Relaxed structures from a DFT study of these cases:
- bulk wurtzite AlN; stress-free
- bulk rock-salt VN; stress-free
- a shorted capacitor of wurtzite AlN (0001) between VN(001) electrodes; 8 cation planes thick, rock-salt VN strained to fit the film, abrupt single-domain model

They can include metastable forms, forms that only their symmetry keeps from distorting, and reference structures, such as a clean host or a free molecule. Many lattices were held, and may come from another functional. Learned potentials proposed many of the starting structures, and made any amorphous part.

A periodic stack of film and electrode (56 Al, 96 N and 40 V atoms), relaxed in r2SCAN+rVV10 with its third lattice vector free:
192
Lattice="0 5.3705 0 -10.8524 2.6853 0 4.0636 1.3184 32.3015" pbc="T T T"
Al -7.566 2.65 0.079
Al -4.475 2.647 0.052
Al -1.364 2.642 0.079
Al -10.641 2.652 0.092
Al -9.105 5.319 0.106
Al -5.994 5.331 0.056
Al -2.88 5.331 0.062
N -7.558 2.677 1.971
N -4.467 2.668 1.95
N -1.368 2.663 1.975
N -9.108 5.344 1.998
N -5.992 5.347 1.96
N -2.896 5.354 1.957
N 0.199 5.361 1.981
Al -2.915 3.562 2.548
Al -7.549 6.246 2.544
Al -4.45 6.248 2.546
Al -1.355 0.878 2.565
Al -9.106 3.562 2.58
Al -6.006 3.565 2.559
Al 0.189 3.561 2.553
N -2.912 3.563 4.445
N -7.554 6.248 4.446
N -4.455 6.249 4.443
N -1.358 0.876 4.457
N -9.108 3.559 4.468
N -6.007 3.562 4.452
N 0.19 3.563 4.452
Al -7.556 2.664 5.044
Al -4.458 2.666 5.04
Al -1.361 2.668 5.039
Al -9.108 5.355 5.037
Al -6.005 5.354 5.038
Al -2.91 5.352 5.04
Al 0.19 5.351 5.047
N -7.557 2.667 6.938
N -4.457 2.666 6.933
N -1.361 2.668 6.935
N -9.109 5.355 6.935
N -6.006 5.353 6.933
N -2.91 5.352 6.934
N 0.189 5.352 6.941
Al -1.362 0.878 7.525
Al -9.11 3.562 7.52
Al -6.005 3.563 7.523
Al -2.91 3.564 7.526
Al 0.19 3.561 7.523
Al -7.557 6.247 7.524
Al -4.457 6.249 7.525
N -9.111 3.562 9.415
N -6.005 3.564 9.416
N -2.912 3.566 9.418
N 0.188 3.562 9.419
N -7.556 6.247 9.417
N -4.456 6.252 9.419
N -1.365 6.25 9.421
Al -7.556 2.67 9.998
Al -4.457 2.669 10.014
Al -1.366 2.67 10.009
Al -9.109 5.354 9.999
Al -6.003 5.353 10.006
Al -2.913 5.352 10.016
Al 0.187 5.355 10
N -4.458 2.668 11.911
N -1.373 2.673 11.904
N -2.918 5.349 11.914
N -9.109 5.356 11.892
N -5.999 5.352 11.898
N 0.179 5.357 11.895
N -7.557 8.042 11.888
Al -9.113 3.56 12.465
Al -6.008 3.564 12.494
Al -2.918 3.564 12.523
Al 0.185 3.561 12.472
Al -7.548 6.25 12.47
Al -4.46 6.254 12.512
Al -1.373 6.254 12.49
N 1.73 0.867 14.352
N -6.016 3.562 14.389
N -2.922 3.567 14.44
N 0.191 3.555 14.362
N -7.534 6.249 14.354
N -4.459 6.264 14.413
N -1.386 6.261 14.382
Al 1.768 2.668 14.908
Al 0.163 5.352 14.926
Al -4.49 2.675 15.037
Al -1.349 2.672 14.992
Al -5.998 5.346 14.99
Al -2.92 5.368 15.015
Al -7.571 8.033 14.953
N 1.828 2.667 16.773
N 0.123 5.354 16.795
N -7.617 8.034 16.844
N -1.313 2.696 16.912
N -5.965 5.339 16.876
N -2.922 5.368 16.932
N -4.517 2.699 16.97
Al 1.655 0.899 17.335
Al -2.905 3.563 17.43
Al 0.32 3.594 17.401
Al -7.481 6.264 17.435
Al -1.368 6.27 17.518
Al -6.139 3.594 17.574
Al -4.47 6.266 17.567
N 1.022 3.704 19.181
N 1.231 6.386 19.176
N -7.044 6.366 19.33
N -6.83 3.695 19.405
N -1.509 6.351 19.409
N -4.355 6.342 19.458
V 2.472 2.351 19.909
V 2.458 5.022 19.895
N -1.532 3.672 19.976
V -0.1 2.311 20.102
N -4.304 3.663 20.065
V -0.106 5.045 20.117
V -2.924 2.264 20.223
V -2.92 5.073 20.244
V -5.661 5.072 20.352
V -5.681 7.627 20.352
N -7.983 7.696 21.748
N -7.997 5.017 21.766
V 1.413 3.672 21.959
V 1.406 6.359 21.975
N -0.004 2.288 22.09
V -1.328 3.664 22.089
N -0.007 5.052 22.095
N -2.709 2.298 22.171
V -4.123 3.663 22.236
N -2.711 5.038 22.167
N -5.571 5.011 22.349
V -4.115 6.355 22.334
N -5.567 7.701 22.362
V -1.336 6.354 22.676
V -6.972 3.67 22.824
V -6.963 6.355 22.809
N 1.879 3.667 23.979
N 1.844 6.35 24
N -3.822 3.667 24.284
N -3.749 6.351 24.342
N -1.02 3.666 24.416
N -0.988 6.35 24.543
N -6.453 3.665 24.723
N -6.452 6.35 24.717
V 0.507 2.361 24.827
V 0.511 4.972 24.831
V 2.961 2.316 25.039
V -2.418 4.952 24.979
V 2.964 5.012 25.041
V -2.424 7.749 24.982
V -5.013 5.017 25.071
V -5.016 7.686 25.068
N 0.396 2.324 26.76
N 0.403 5.006 26.763
N 3.146 2.325 26.942
N -5.039 5.01 26.943
N -2.309 5.011 26.858
N 3.149 5.002 26.941
N -5.038 7.686 26.94
N -2.31 7.682 26.86
V -0.944 3.664 27.528
V 1.756 3.664 27.496
V -0.948 6.348 27.527
V 1.758 6.353 27.501
V -3.662 3.664 27.569
V -3.663 6.342 27.602
V -6.384 3.664 27.663
V -6.383 6.345 27.675
N -2.306 3.647 29.142
N 0.408 3.655 29.113
N 0.396 6.346 29.113
N -5.014 3.633 29.227
N 3.111 3.674 29.227
N 3.1 6.328 29.198
N -2.316 6.351 29.171
N -5.015 6.37 29.268
V 1.747 2.318 29.835
V -0.949 5 29.795
V 1.731 5.006 29.81
V -0.962 7.689 29.788
V -6.392 4.992 29.919
V -3.653 4.993 29.902
V -6.395 7.692 29.914
V -3.617 7.697 29.882
N 2.749 2.201 31.739
N -5.039 4.891 31.736
N -1.973 4.885 31.706
N 1.141 4.869 31.778
N -0.359 7.557 31.754
N -6.593 7.548 31.884
N -3.5 7.544 31.88
